Relaxed point defects in Hf6C5 (C2/m)

Each is one defect in a periodic cell, named by the atoms that it adds and removes. Nearby atoms may have rearranged, and its site needn't be the most stable one. Unless it was free, the lattice is the bulk crystal's, which may come from another functional.

One interstitial Ni atom (C30Hf36Ni), relaxed in r2SCAN with the lattice free:
67
Lattice="0 9.8738 0 8.5672 -4.9369 0.0089 0.9746 4.9369 -10.7614" pbc="T T T"
C 0.985 8.23 -10.754
C 3.817 9.873 -10.755
C 0.985 11.515 -10.754
C 6.68 1.671 -10.744
C 0.996 4.936 -10.749
C 6.68 8.201 -10.744
Hf 4.868 4.936 -9.488
Hf 2.008 9.873 -9.479
Hf 7.728 9.873 -9.485
Hf 7.587 3.219 -9.437
Hf 1.883 6.653 -9.441
Hf 7.587 6.653 -9.437
Hf 4.734 8.151 -9.443
Hf 4.734 11.595 -9.443
Hf 1.883 13.093 -9.441
C 8.587 1.643 -8.077
C 5.729 3.292 -8.078
C 5.729 6.58 -8.078
C 2.875 8.224 -8.082
C 8.587 8.229 -8.077
C 2.875 11.522 -8.082
Hf 6.73 1.716 -6.718
Hf 3.866 3.219 -6.723
Hf 0.881 4.936 -6.676
Hf 6.589 4.936 -6.67
Hf 3.866 6.653 -6.723
Hf 1.015 8.151 -6.721
Hf 6.73 8.156 -6.718
Hf 3.741 9.873 -6.685
Hf 1.015 11.595 -6.721
C 7.632 -0.001 -5.39
C 4.764 1.642 -5.409
C 1.915 3.28 -5.394
C 7.636 3.264 -5.411
C 4.753 4.936 -5.415
C 1.915 6.592 -5.394
C 7.636 6.608 -5.411
C 4.764 8.23 -5.409
C 1.932 9.873 -5.409
Hf 8.53 -1.716 -4.066
Hf 5.809 -0.001 -4.111
Hf 2.814 1.719 -4.069
Hf 8.53 1.714 -4.066
Hf 5.652 3.179 -4.089
Hf 2.947 4.936 -4.117
Hf 8.693 4.936 -4.13
Hf 5.652 6.693 -4.089
Hf 2.814 8.153 -4.069
C 6.671 -1.623 -2.697
C 6.671 1.621 -2.697
C 0.98 1.66 -2.701
C 3.794 3.275 -2.701
Ni 6.671 4.936 -2.697
C 3.794 6.597 -2.701
C 0.98 8.212 -2.701
Hf 7.69 -3.181 -1.304
Hf 4.811 -1.716 -1.327
Hf 1.827 -0.001 -1.285
Hf 7.533 -0.001 -1.283
Hf 4.811 1.714 -1.327
Hf 1.96 3.216 -1.333
Hf 7.69 3.179 -1.304
Hf 4.649 4.936 -1.264
Hf 1.96 6.656 -1.333
C 5.71 -0.001 -0.003
C 2.86 1.655 -0.008
C 2.86 8.217 -0.008
